Relaxed structures from a DFT study of Ru substituting for Si at the Σ11 (113)[1-10] symmetric tilt grain boundary in fluorite CoSi2

They can include metastable forms and reference structures, such as a clean host or a free molecule. Learned potentials proposed many of the starting structures, and made any amorphous part.

A periodic cell (Co60RuSi119), relaxed in r2SCAN with the first 26 atoms held:
180
Lattice="9.3966 6.233 0 -5.638 6.233 0 0 0 24.167" pbc="T T T"
Si -1.751 3.025 0.036
Si 1.753 2.995 0.038
Si 3.632 9.229 0.038
Si 0.128 9.258 0.036
Si -3.774 4.719 1.103
Si 3.744 4.719 1.103
Si 0.012 4.784 1.135
Si 1.891 11.017 1.135
Si -1.89 6.442 1.382
Si 5.627 6.442 1.382
Si 0.009 0.153 1.489
Si 1.889 6.386 1.489
Si 1.903 6.186 22.574
Si 3.783 12.419 22.574
Si -1.891 6.326 22.694
Si 5.626 6.326 22.694
Co -0.003 2.228 22.853
Co 1.876 8.461 22.853
Si -3.765 4.527 23.04
Si 3.752 4.527 23.04
Si -0.001 4.692 23.037
Si 1.878 10.925 23.037
Co -3.831 6.83 24.094
Co 3.687 6.83 24.094
Co 0.06 6.886 24.142
Co 7.578 6.886 24.142
Co -1.873 4.11 2.028
Co 5.644 4.112 2.032
Co 1.87 4.048 2.054
Co 3.748 10.28 2.054
Si 1.883 1.769 2.286
Si -0.001 8.035 2.284
Si 3.761 8.002 2.286
Si 7.516 8.034 2.284
Si -0.013 3.494 3.285
Si 3.768 3.497 3.276
Si 1.866 9.731 3.292
Si 5.648 9.724 3.27
Co -1.874 7.449 3.45
Co 5.642 7.444 3.449
Co -0.004 1.218 3.479
Co 1.877 7.453 3.479
Si -1.877 5.208 4.046
Si 1.879 5.2 4.045
Si 3.756 11.431 4.045
Si 5.64 5.205 4.053
Si -3.754 6.887 4.718
Si -0.005 6.903 4.747
Si 3.763 6.887 4.717
Si 7.512 6.898 4.741
Co -3.755 4.635 5.239
Co -0.004 4.646 5.25
Co 3.761 4.64 5.253
Co 1.876 10.879 5.263
Si -0.003 2.339 5.547
Si -1.873 8.565 5.541
Si 1.872 8.571 5.548
Si 5.643 8.563 5.542
Si -1.881 4.07 6.434
Si 1.874 4.068 6.419
Si 5.635 4.086 6.448
Si 3.764 10.294 6.418
Co 1.882 1.758 6.72
Co 3.757 7.987 6.716
Co -0.003 8.021 6.765
Co 7.518 8.006 6.755
Si -3.755 5.749 7.228
Si -0.001 5.761 7.234
Si 3.748 5.748 7.25
Si 7.526 5.751 7.255
Si 0.003 1.204 7.942
Si 5.634 7.447 7.946
Si -1.885 7.444 7.954
Si 1.883 7.444 7.95
Co -1.88 5.207 8.488
Co 1.857 5.191 8.488
Co 5.632 5.22 8.521
Co 3.786 11.414 8.483
Si -1.888 2.908 8.733
Si 1.885 2.875 8.661
Si 3.77 9.099 8.666
Si -0.011 9.158 8.741
Si 1.835 10.883 9.636
Si -3.666 4.608 9.69
Si -0.083 4.644 9.673
Si 3.807 4.623 9.655
Co 0.022 2.359 9.978
Co -1.906 8.542 10.007
Co 5.617 8.534 9.998
Co 1.903 8.607 9.983
Si 0.003 0.082 10.437
Si 1.837 6.322 10.454
Si -1.868 6.176 10.591
Co 1.848 4.004 10.746
Si 5.643 6.175 10.672
Co 3.79 10.236 10.753
Si 1.875 1.574 10.945
Si 3.75 7.832 10.972
Si 0.008 7.983 10.958
Si 7.532 7.996 10.981
Co 7.721 5.637 11.848
Co 3.542 5.596 11.894
Co -3.799 5.604 12.047
Co 0.052 5.65 12
Si 0.096 3.249 12.114
Si 3.618 3.243 12.112
Si 2.01 9.5 12.125
Si 5.534 9.459 12.115
Si 1.869 1.47 13.211
Ru 5.654 5.854 13.244
Si 7.448 7.589 13.229
Si 0.022 7.768 13.19
Si 3.841 7.549 13.265
Si -1.861 6.051 13.464
Si 3.78 12.304 13.55
Si 1.83 6.085 13.557
Co -0.018 2.155 14.121
Co -1.883 8.394 14.111
Co 1.926 8.397 14.13
Co 5.639 8.457 14.145
Si -0.007 4.447 14.375
Si -3.756 4.466 14.377
Si 3.826 4.501 14.351
Si 1.815 10.724 14.383
Si 1.881 2.743 15.364
Si -1.873 2.767 15.355
Si 0.008 8.989 15.376
Si 3.759 8.999 15.37
Co -1.876 5.046 15.534
Co 1.897 5.014 15.549
Co 3.738 11.266 15.559
Co 5.629 5.038 15.687
Si 0.008 1.053 16.139
Si -1.876 7.286 16.133
Si 1.876 7.274 16.137
Si 5.638 7.292 16.127
Si -3.758 5.583 16.821
Si 0.006 5.589 16.801
Si 3.745 5.579 16.876
Si 7.524 5.599 16.856
Co 1.886 1.605 17.342
Co 0.001 7.835 17.34
Co 3.752 7.84 17.341
Co 7.526 7.855 17.334
Si -1.883 3.929 17.627
Si 1.888 3.91 17.64
Si 3.762 10.149 17.641
Si 5.629 3.909 17.674
Si 0.005 2.189 18.516
Si -1.874 8.41 18.531
Si 1.879 8.419 18.52
Si 5.64 8.411 18.518
Co -3.756 4.479 18.848
Co 0.001 4.495 18.807
Co 1.89 10.721 18.837
Co 3.748 4.472 18.88
Si -3.762 6.737 19.336
Si 0.005 6.738 19.337
Si 3.752 6.733 19.339
Si 7.525 6.739 19.332
Si -1.871 5.05 20.036
Si 1.867 5.049 20.045
Si 5.645 5.05 20.045
Si 3.762 11.285 20.044
Co 0.001 1.068 20.589
Co -1.877 7.286 20.596
Co 1.88 7.298 20.593
Co 5.641 7.291 20.591
Si 3.761 3.338 20.838
Si -0.008 3.385 20.76
Si 1.875 9.611 20.773
Si 5.644 9.58 20.824
Si 1.95 1.621 21.767
Si -0.079 7.877 21.784
Si 3.831 7.855 21.767
Si 7.439 7.878 21.783
Co 1.848 3.906 22.087
Co -1.854 3.96 22.095
Co 5.662 3.959 22.1
Co 3.731 10.14 22.086

A periodic cell (Co60RuSi119), relaxed in r2SCAN with the first 26 atoms held:
180
Lattice="9.3966 6.233 0 -5.638 6.233 0 0 0 24.167" pbc="T T T"
Si -1.751 3.025 0.036
Si 1.753 2.995 0.038
Si 3.632 9.229 0.038
Si 0.128 9.258 0.036
Si -3.774 4.719 1.103
Si 3.744 4.719 1.103
Si 0.012 4.784 1.135
Si 1.891 11.017 1.135
Si -1.89 6.442 1.382
Si 5.627 6.442 1.382
Si 0.009 0.153 1.489
Si 1.889 6.386 1.489
Si 1.903 6.186 22.574
Si 3.783 12.419 22.574
Si -1.891 6.326 22.694
Si 5.626 6.326 22.694
Co -0.003 2.228 22.853
Co 1.876 8.461 22.853
Si -3.765 4.527 23.04
Si 3.752 4.527 23.04
Si -0.001 4.692 23.037
Si 1.878 10.925 23.037
Co -3.831 6.83 24.094
Co 3.687 6.83 24.094
Co 0.06 6.886 24.142
Co 7.578 6.886 24.142
Co -1.873 4.114 2.032
Co 5.645 4.115 2.033
Co 1.87 4.05 2.055
Co 3.749 10.283 2.054
Si 1.883 1.771 2.284
Si -0.001 8.038 2.282
Si 3.762 8.003 2.281
Si 7.516 8.037 2.284
Si -0.013 3.506 3.294
Si 3.768 3.503 3.278
Si 1.867 9.737 3.292
Si 5.647 9.736 3.277
Co -1.875 7.452 3.448
Co 5.64 7.452 3.447
Co -0.002 1.225 3.478
Co 1.878 7.457 3.477
Si -1.88 5.214 4.05
Si 1.876 5.205 4.048
Si 3.758 11.441 4.041
Si 5.643 5.214 4.051
Si -3.753 6.903 4.725
Si -0.006 6.91 4.738
Si 3.763 6.897 4.72
Si 7.51 6.911 4.739
Co -3.759 4.654 5.25
Co 3.761 4.648 5.254
Co -0.008 4.658 5.266
Co 1.884 10.891 5.261
Si -0.008 2.351 5.546
Si -1.878 8.575 5.539
Si 1.879 8.583 5.542
Si 5.642 8.578 5.534
Si -1.887 4.097 6.448
Si 1.875 4.094 6.436
Si 5.641 4.093 6.438
Si 3.763 10.319 6.437
Co 1.871 1.786 6.72
Co 0.002 8.028 6.741
Co 3.761 8.009 6.714
Co 7.513 8.027 6.747
Si -3.775 5.775 7.241
Si 3.755 5.768 7.245
Si -0.01 5.777 7.255
Si 7.545 5.772 7.251
Si -1.88 7.476 7.939
Si 1.881 7.464 7.934
Si 5.638 7.454 7.934
Si -0.007 1.224 7.953
Co -1.918 5.24 8.509
Co 1.87 5.234 8.492
Co 5.661 5.229 8.492
Co 3.778 11.433 8.522
Si -1.901 2.933 8.729
Si 1.877 2.903 8.689
Si 3.772 9.108 8.671
Si 0.013 9.172 8.718
Si -3.677 4.579 9.72
Si -0.107 4.691 9.681
Si 3.844 4.662 9.669
Si 1.827 10.887 9.691
Co -0.031 2.434 9.939
Co -1.848 8.636 9.938
Co 5.613 8.495 10.003
Co 1.911 8.582 9.987
Si 0.09 0.07 10.534
Si 1.835 6.337 10.489
Si -1.955 6.185 10.635
Si 5.662 6.16 10.613
Co 1.867 4.109 10.736
Co 3.771 10.219 10.761
Si 3.761 7.795 10.947
Si 7.532 7.947 10.932
Si -0.003 7.997 10.937
Ru 1.883 1.534 11.08
Co 3.704 5.611 12.045
Co 7.613 5.634 11.991
Co 0.036 5.668 11.997
Si 0.185 3.226 12.101
Si 3.571 3.217 12.094
Si 5.547 9.373 12.141
Si 2.001 9.484 12.116
Co -3.8 5.412 12.264
Si -0.014 7.745 13.171
Si 3.75 7.67 13.22
Si 7.555 7.724 13.175
Si 1.875 1.332 13.279
Si 5.658 5.99 13.43
Si -1.849 5.975 13.503
Si 1.854 6.074 13.548
Si 3.732 12.258 13.603
Co 0.023 2.158 14.146
Co -1.896 8.35 14.127
Co 5.643 8.276 14.133
Co 1.881 8.408 14.121
Si 3.751 4.425 14.343
Si -3.754 4.372 14.403
Si 0.01 4.436 14.371
Si 1.873 10.678 14.389
Si -1.889 2.711 15.362
Si 1.893 2.732 15.373
Si 3.774 8.946 15.373
Si -0.008 8.963 15.356
Co 5.626 5.009 15.523
Co -1.863 4.982 15.569
Co 1.883 5.015 15.555
Co 3.749 11.215 15.6
Si 0.006 1.012 16.14
Si -1.881 7.241 16.137
Si 1.881 7.267 16.125
Si 5.636 7.244 16.167
Si -3.748 5.556 16.822
Si 0.006 5.576 16.812
Si 3.76 5.561 16.823
Si 7.503 5.567 16.813
Co 1.886 1.585 17.346
Co -0.001 7.831 17.331
Co 7.52 7.818 17.342
Co 3.758 7.816 17.352
Si -1.882 3.889 17.65
Si 1.886 3.896 17.636
Si 5.63 3.904 17.628
Si 3.762 10.117 17.659
Si 0.005 2.172 18.515
Si -1.875 8.4 18.526
Si 1.876 8.405 18.515
Si 5.642 8.401 18.529
Co 0.007 4.482 18.815
Co 3.76 4.466 18.849
Co 1.872 10.714 18.817
Co -3.756 4.468 18.855
Si -3.766 6.723 19.341
Si 0.007 6.727 19.331
Si 3.751 6.722 19.344
Si 7.526 6.725 19.34
Si -1.868 5.042 20.04
Si 1.878 5.042 20.036
Si 5.64 5.041 20.043
Si 3.751 11.274 20.037
Co -0.001 1.06 20.593
Co -1.876 7.281 20.59
Co 1.879 7.292 20.592
Co 5.641 7.281 20.592
Si 3.764 3.338 20.827
Si -0.006 3.375 20.763
Si 1.871 9.608 20.764
Si 5.644 9.572 20.829
Si 1.951 1.62 21.763
Si -0.078 7.874 21.781
Si 3.829 7.853 21.765
Si 7.438 7.875 21.784
Co 1.851 3.906 22.083
Co -1.855 3.957 22.097
Co 5.662 3.956 22.099
Co 3.73 10.139 22.083

A periodic cell (Co60RuSi119), relaxed in r2SCAN with the first 26 atoms held:
180
Lattice="9.3966 6.233 0 -5.638 6.233 0 0 0 24.167" pbc="T T T"
Si -1.751 3.025 0.036
Si 1.753 2.995 0.038
Si 3.632 9.229 0.038
Si 0.128 9.258 0.036
Si -3.774 4.719 1.103
Si 3.744 4.719 1.103
Si 0.012 4.784 1.135
Si 1.891 11.017 1.135
Si -1.89 6.442 1.382
Si 5.627 6.442 1.382
Si 0.009 0.153 1.489
Si 1.889 6.386 1.489
Si 1.903 6.186 22.574
Si 3.783 12.419 22.574
Si -1.891 6.326 22.694
Si 5.626 6.326 22.694
Co -0.003 2.228 22.853
Co 1.876 8.461 22.853
Si -3.765 4.527 23.04
Si 3.752 4.527 23.04
Si -0.001 4.692 23.037
Si 1.878 10.925 23.037
Co -3.831 6.83 24.094
Co 3.687 6.83 24.094
Co 0.06 6.886 24.142
Co 7.578 6.886 24.142
Co -1.874 4.111 2.03
Co 5.644 4.112 2.033
Co 1.868 4.046 2.053
Co 3.748 10.281 2.056
Si 1.876 1.767 2.284
Si -0.006 8.035 2.283
Si 3.76 8.002 2.286
Si 7.513 8.034 2.284
Si -0.016 3.495 3.288
Si 3.764 3.497 3.275
Si 1.865 9.734 3.294
Si 5.645 9.729 3.278
Co -1.883 7.447 3.446
Co -0.009 1.217 3.48
Co 5.639 7.448 3.45
Co 1.872 7.455 3.478
Si -1.887 5.206 4.05
Si 1.87 5.2 4.041
Si 3.752 11.431 4.05
Si 5.634 5.206 4.055
Si -3.761 6.887 4.719
Si -0.015 6.898 4.731
Si 3.759 6.889 4.718
Si 7.505 6.902 4.746
Co 3.749 4.64 5.249
Co -3.764 4.639 5.256
Co -0.011 4.645 5.254
Co 1.872 10.885 5.268
Si -0.019 2.338 5.549
Si -1.894 8.566 5.534
Si 1.866 8.574 5.545
Si 5.637 8.563 5.542
Si -1.888 4.077 6.441
Si 1.866 4.07 6.426
Si 5.625 4.077 6.437
Si 3.752 10.306 6.435
Co 1.864 1.759 6.717
Co -0.022 8.009 6.736
Co 3.751 7.99 6.713
Co 7.506 8.009 6.765
Si 3.737 5.748 7.245
Si -0.01 5.754 7.241
Si 7.515 5.748 7.277
Si -3.784 5.751 7.253
Si -1.895 7.442 7.94
Si 1.862 7.429 7.91
Si -0.01 1.207 7.956
Si 5.622 7.44 7.958
Co -1.892 5.212 8.501
Co 1.851 5.194 8.5
Co 5.625 5.201 8.499
Co 3.746 11.43 8.522
Si -1.892 2.922 8.736
Si 1.873 2.87 8.669
Si -0.035 9.141 8.719
Si 3.767 9.117 8.662
Si -3.689 4.639 9.709
Si 3.808 4.627 9.661
Si -0.086 4.653 9.682
Si 1.772 10.832 9.769
Co 1.89 8.534 9.871
Co 0.018 2.363 9.995
Co -1.932 8.505 9.994
Co 5.604 8.57 9.988
Si 1.808 6.345 10.518
Si 9.33 6.294 10.512
Si -1.84 6.201 10.605
Si 5.616 6.229 10.556
Co 1.878 4.049 10.755
Co 3.777 10.238 10.759
Si 1.854 1.541 10.93
Si 3.704 7.857 10.932
Si 7.5 7.984 10.944
Si 0.04 8.256 11.043
Co 7.522 5.783 11.947
Co -3.815 5.589 12.044
Co 0.07 5.626 12.011
Co 3.714 5.668 11.99
Si 0.116 3.239 12.118
Si 3.545 3.224 12.062
Si 5.557 9.469 12.109
Ru 5.628 3.78 13.123
Si 1.873 1.455 13.198
Si 3.706 7.777 13.207
Si 7.539 7.789 13.185
Si 0.048 7.546 13.263
Si -1.883 5.999 13.443
Si 5.639 6.171 13.444
Si 3.733 12.298 13.514
Si 1.931 6.051 13.561
Co 0.023 2.178 14.138
Co -1.873 8.343 14.1
Co 5.626 8.389 14.124
Co 1.854 8.328 14.252
Si 2.004 10.633 14.335
Si -3.746 4.452 14.366
Si 0.01 4.454 14.382
Si 3.723 4.397 14.479
Si -1.879 2.742 15.363
Si 1.896 2.719 15.377
Si -0.034 8.945 15.41
Si 3.766 8.976 15.382
Co -1.873 5.021 15.534
Co 5.66 5.025 15.517
Co 1.888 5 15.586
Co 3.798 11.264 15.56
Si 0.011 1.037 16.136
Si -1.876 7.259 16.14
Si 5.651 7.264 16.134
Si 1.898 7.236 16.187
Si -3.737 5.577 16.832
Si -0.004 5.578 16.815
Si 3.792 5.576 16.835
Si 7.528 5.582 16.778
Co 1.893 1.597 17.347
Co 7.526 7.833 17.337
Co 0.007 7.828 17.362
Co 3.78 7.826 17.353
Si -1.877 3.909 17.637
Si 5.647 3.916 17.64
Si 3.78 10.142 17.64
Si 1.886 3.899 17.654
Si 0.01 2.179 18.516
Si -1.872 8.408 18.535
Si 1.895 8.417 18.523
Si 5.655 8.412 18.531
Co 0.002 4.492 18.817
Co 3.771 4.476 18.848
Co 1.891 10.732 18.799
Co -3.747 4.475 18.855
Si -3.761 6.732 19.342
Si 3.758 6.732 19.349
Si 7.532 6.738 19.338
Si 0.01 6.73 19.353
Si 1.883 5.047 20.041
Si 5.656 5.048 20.041
Si -1.868 5.05 20.045
Si 3.76 11.282 20.035
Co 0.005 1.065 20.594
Co -1.875 7.29 20.595
Co 1.882 7.301 20.594
Co 5.646 7.285 20.593
Si 3.767 3.346 20.827
Si -0.004 3.38 20.764
Si 1.876 9.619 20.757
Si 5.646 9.575 20.829
Si 1.952 1.622 21.768
Si -0.078 7.877 21.788
Si 3.833 7.856 21.765
Si 7.442 7.876 21.784
Co 1.851 3.906 22.084
Co -1.854 3.959 22.098
Co 5.664 3.958 22.096
Co 3.73 10.14 22.081

A slab (Co60RuSi119, net moment 1.2 μB), relaxed in r2SCAN with the first 26 atoms held:
180
Lattice="9.3966 6.233 0 -5.638 6.233 0 0 0 36.9" pbc="T T F"
Si 1.898 6.158 16.86
Si 3.777 12.391 16.86
Si -1.894 6.297 16.988
Si 5.623 6.297 16.988
Co -0.006 2.196 17.152
Co 1.874 8.429 17.152
Si -3.769 4.502 17.34
Si 3.748 4.502 17.34
Si -0.004 4.662 17.339
Si 1.875 10.895 17.339
Co -3.834 6.801 18.39
Co 3.683 6.801 18.39
Co 0.057 6.857 18.439
Co 7.574 6.857 18.439
Si -1.757 2.994 18.504
Si 1.75 2.966 18.503
Si 0.123 9.226 18.504
Si 3.63 9.199 18.503
Si -3.775 4.689 19.567
Si 3.742 4.689 19.567
Si 0.009 4.753 19.599
Si 1.889 10.986 19.599
Si -1.894 6.41 19.857
Si 5.624 6.41 19.857
Si 0.006 0.122 19.954
Si 1.886 6.355 19.954
Si 1.788 9.512 6.489
Si -0.437 3.455 6.564
Co 7.42 5.528 6.801
Co 0.047 5.576 6.814
Si 7.508 7.84 7.168
Si 0.073 7.898 7.253
Si 3.622 7.988 7.264
Si -1.738 6.164 7.867
Si 1.926 6.201 7.918
Si 9.193 6.19 7.913
Si 5.615 6.08 7.983
Co 5.586 8.338 8.258
Co 0.012 2.209 8.4
Co -1.861 8.414 8.398
Co 1.865 8.445 8.586
Si 3.773 4.445 8.735
Si -3.768 4.258 8.774
Si 0.02 4.49 8.794
Si 1.878 10.685 8.788
Ru -3.771 6.623 8.976
Si -1.9 2.72 9.533
Si 1.892 2.842 9.514
Si -0.051 8.983 9.621
Si 3.775 8.978 9.633
Co 1.909 5.059 9.946
Co -1.893 5.009 9.954
Co 5.618 5.018 9.979
Co 3.766 11.262 9.972
Si 5.626 7.288 10.334
Si -0.098 1.041 10.443
Si -1.786 7.283 10.418
Si 1.876 7.268 10.464
Si 0.003 5.577 11.141
Si -3.759 5.52 11.227
Si 3.762 5.58 11.188
Si 7.499 5.576 11.152
Co 1.877 1.567 11.502
Co 0.004 7.834 11.642
Co 3.783 7.834 11.624
Co 7.476 7.854 11.581
Si 1.888 3.863 11.931
Si -1.88 3.882 11.966
Si 5.628 3.873 11.989
Si 3.756 10.111 11.978
Si 0.001 2.164 12.775
Si -1.902 8.391 12.804
Si 1.889 8.4 12.82
Si 5.637 8.395 12.831
Co 0.012 4.454 13.117
Co 1.875 10.707 13.137
Co -3.76 4.439 13.199
Co 3.743 4.435 13.176
Si -3.766 6.721 13.583
Si 0.008 6.707 13.63
Si 3.753 6.706 13.623
Si 7.517 6.728 13.601
Si -1.866 5.021 14.344
Si 1.869 5.024 14.346
Si 5.634 5.023 14.351
Si 3.746 11.265 14.351
Co 0.009 1.053 14.857
Co -1.891 7.261 14.865
Co 1.877 7.275 14.883
Co 5.64 7.258 14.883
Si 3.759 3.31 15.137
Si -0.006 3.356 15.064
Si 1.868 9.588 15.073
Si 5.643 9.537 15.151
Si 1.946 1.593 16.06
Si -0.086 7.847 16.07
Si 3.827 7.826 16.061
Si 7.443 7.849 16.066
Co -1.856 3.93 16.398
Co 1.847 3.877 16.385
Co 5.659 3.926 16.401
Co 3.726 10.112 16.384
Co 1.869 4.016 20.518
Co -1.877 4.078 20.499
Co 5.641 4.079 20.499
Co 3.748 10.249 20.518
Si 1.878 1.738 20.759
Si -0.006 8 20.758
Si 3.758 7.971 20.759
Si 7.511 7.999 20.757
Si -0.013 3.453 21.746
Si 3.764 3.459 21.744
Si 1.866 9.686 21.746
Si 5.643 9.692 21.744
Co -0.004 1.18 21.95
Co -1.881 7.415 21.93
Co 1.875 7.413 21.95
Co 5.635 7.415 21.93
Si -1.888 5.171 22.521
Si 1.877 5.164 22.509
Si 5.63 5.171 22.521
Si 3.756 11.397 22.509
Si -3.758 6.849 23.203
Si 3.759 6.849 23.203
Si -0.007 6.862 23.221
Si 7.51 6.862 23.221
Co -3.765 4.593 23.724
Co -0.001 4.602 23.704
Co 3.752 4.593 23.724
Co 1.878 10.835 23.704
Si -0.01 2.302 24.013
Si -1.891 8.521 24.029
Si 1.869 8.535 24.013
Si 5.626 8.521 24.029
Si -1.874 4.028 24.89
Si 1.869 4.01 24.887
Si 5.643 4.028 24.89
Si 3.748 10.243 24.887
Co 1.844 1.705 25.224
Co 3.723 7.938 25.225
Co 0.012 7.976 25.239
Co 7.529 7.976 25.238
Si -3.77 5.705 25.711
Si 0.033 5.729 25.675
Si 3.747 5.705 25.711
Si 7.55 5.729 25.675
Si -1.886 7.408 26.418
Si 5.631 7.408 26.418
Si -0.024 1.167 26.505
Si 1.855 7.4 26.505
Co 1.841 5.126 26.946
Co -1.815 5.177 26.904
Co 5.702 5.177 26.904
Co 3.721 11.359 26.947
Si 1.808 2.825 27.175
Si -1.876 2.876 27.232
Si 0.004 9.108 27.232
Si 3.688 9.057 27.176
Si -3.681 4.613 28.012
Si 3.836 4.613 28.012
Si -0.068 4.552 28.167
Si 1.812 10.784 28.167
Co -1.944 8.6 28.337
Co 5.573 8.599 28.338
Co -0.043 2.3 28.575
Co 1.837 8.533 28.576
Si 0.01 0.061 28.933
Si -1.862 6.332 28.938
Si 1.89 6.294 28.933
Si 5.656 6.331 28.938
Co 1.913 3.968 29.229
Co 3.792 10.201 29.23
Si 1.911 1.695 29.65
Si -0.124 8.049 29.57
Si 7.394 8.046 29.569
Si 3.791 7.928 29.65
Co -3.762 5.688 29.964
Co 3.756 5.688 29.964
Si 3.923 3.506 30.415
Si 5.802 9.738 30.415

A slab (Co60RuSi119, net moment 1 μB), relaxed in r2SCAN with the first 26 atoms held:
180
Lattice="9.3966 6.233 0 -5.638 6.233 0 0 0 36.9" pbc="T T F"
Si 1.898 6.158 16.86
Si 3.777 12.391 16.86
Si -1.894 6.297 16.988
Si 5.623 6.297 16.988
Co -0.006 2.196 17.152
Co 1.874 8.429 17.152
Si -3.769 4.502 17.34
Si 3.748 4.502 17.34
Si -0.004 4.662 17.339
Si 1.875 10.895 17.339
Co -3.834 6.801 18.39
Co 3.683 6.801 18.39
Co 0.057 6.857 18.439
Co 7.574 6.857 18.439
Si -1.757 2.994 18.504
Si 1.75 2.966 18.503
Si 0.123 9.226 18.504
Si 3.63 9.199 18.503
Si -3.775 4.689 19.567
Si 3.742 4.689 19.567
Si 0.009 4.753 19.599
Si 1.889 10.986 19.599
Si -1.894 6.41 19.857
Si 5.624 6.41 19.857
Si 0.006 0.122 19.954
Si 1.886 6.355 19.954
Si -0.046 3.308 6.502
Si 1.834 9.541 6.502
Co 0.043 5.592 6.836
Co 7.559 5.592 6.836
Si 0.108 7.9 7.225
Si 7.625 7.9 7.226
Si 1.734 1.738 7.258
Si 3.613 7.971 7.258
Si -1.783 6.137 7.972
Si 5.733 6.137 7.972
Si -5.605 6.227 7.971
Si 1.913 6.227 7.971
Co -1.922 8.365 8.243
Co 5.595 8.365 8.243
Co -0.018 2.237 8.615
Co 1.861 8.47 8.614
Si -3.781 4.382 8.699
Si 3.736 4.382 8.698
Si 0.026 4.477 8.771
Si 1.905 10.71 8.771
Si -1.976 2.723 9.588
Si 1.931 2.734 9.623
Si -0.096 8.956 9.588
Si 3.81 8.967 9.623
Co -1.923 5.003 9.905
Co 1.917 5.003 9.946
Co 5.594 5.003 9.905
Co 3.796 11.236 9.946
Si -1.897 7.276 10.334
Si 5.621 7.276 10.334
Si -0.006 0.995 10.457
Si 1.873 7.229 10.457
Si -0.017 5.571 11.12
Si 7.5 5.571 11.12
Si -3.75 5.572 11.176
Si 3.768 5.572 11.176
Co 1.9 1.593 11.616
Co -0.039 7.819 11.598
Co 3.779 7.826 11.616
Co 7.478 7.818 11.598
Si -1.896 3.874 11.955
Si 1.89 3.88 11.966
Si 5.622 3.874 11.955
Si 3.769 10.113 11.966
Si -0.014 2.16 12.794
Si -1.883 8.397 12.834
Si 1.866 8.393 12.794
Si 5.634 8.397 12.834
Co -0.008 4.467 13.11
Co 1.871 10.7 13.11
Co -3.758 4.453 13.176
Co 3.759 4.452 13.177
Si -3.767 6.714 13.621
Si 0 6.715 13.613
Si 3.751 6.714 13.621
Si 7.517 6.716 13.613
Si -1.875 5.024 14.346
Si 1.865 5.026 14.338
Si 5.642 5.024 14.346
Si 3.744 11.259 14.338
Co -0.007 1.048 14.875
Co -1.88 7.261 14.885
Co 1.873 7.281 14.874
Co 5.637 7.261 14.885
Si 3.762 3.315 15.135
Si -0.011 3.357 15.059
Si 5.642 9.548 15.135
Si 1.868 9.59 15.059
Si 1.946 1.595 16.057
Si 3.825 7.829 16.056
Si 7.436 7.85 16.076
Si -0.082 7.85 16.076
Co -1.856 3.929 16.399
Co 1.845 3.88 16.38
Co 5.661 3.929 16.4
Co 3.724 10.113 16.38
Co 1.869 4.015 20.517
Co -1.876 4.077 20.495
Co 5.641 4.077 20.497
Co 3.747 10.247 20.517
Si 1.882 1.736 20.768
Si -0.007 7.998 20.757
Si 3.753 7.97 20.765
Si 7.512 7.996 20.753
Si -0.013 3.438 21.727
Si 3.767 3.46 21.742
Si 1.865 9.685 21.749
Si 5.643 9.689 21.736
Co -1.876 7.417 21.947
Co 5.639 7.409 21.923
Co -0.005 1.173 21.953
Co 1.867 7.412 21.962
Si -1.893 5.17 22.51
Si 1.888 5.159 22.51
Si 5.63 5.167 22.518
Si 3.746 11.391 22.511
Si 3.766 6.844 23.19
Si -3.764 6.853 23.213
Si -0.007 6.863 23.235
Si 7.511 6.853 23.221
Co -3.767 4.594 23.71
Co -0.003 4.586 23.674
Co 3.764 4.584 23.727
Co 1.863 10.823 23.715
Si -0.018 2.297 24.011
Si -1.884 8.525 24.037
Si 1.857 8.531 24.03
Si 5.645 8.523 24.01
Si -1.886 4.015 24.876
Si 1.875 4.012 24.883
Si 5.64 4.015 24.922
Si 3.751 10.25 24.875
Co 1.826 1.732 25.238
Co 3.761 7.951 25.191
Co 7.531 7.974 25.239
Co -0.002 7.954 25.304
Si 0.023 5.663 25.615
Si -3.784 5.702 25.691
Si 3.762 5.703 25.705
Si 7.541 5.731 25.682
Si -1.981 7.42 26.375
Si 1.97 7.398 26.419
Si 5.636 7.433 26.416
Si -0.028 1.178 26.517
Co 1.854 5.119 26.923
Co -1.838 5.17 26.879
Co 5.683 5.217 26.936
Co 3.733 11.376 26.929
Si 1.858 2.816 27.219
Si -1.882 2.877 27.239
Si 3.72 9.074 27.151
Si -0.007 9.223 27.306
Ru -0.02 6.846 27.773
Si -3.692 4.607 28.009
Si 3.802 4.64 28.031
Si 1.837 10.812 28.135
Si -0.037 4.471 28.171
Co 5.58 8.611 28.336
Co 1.921 8.55 28.453
Co -1.89 8.557 28.457
Co -0.052 2.279 28.599
Si -0.022 0.051 28.933
Si -2.038 6.305 28.964
Si 5.631 6.347 28.974
Si 1.833 6.237 29.087
Co 1.94 3.903 29.232
Co 3.767 10.193 29.211
Si 7.376 8.024 29.587
Si 1.878 1.675 29.73
Si 3.789 7.947 29.672
Co -3.833 5.649 30.009
Co 3.722 5.707 30.01
Si 3.906 3.535 30.355
Si 5.771 9.702 30.429
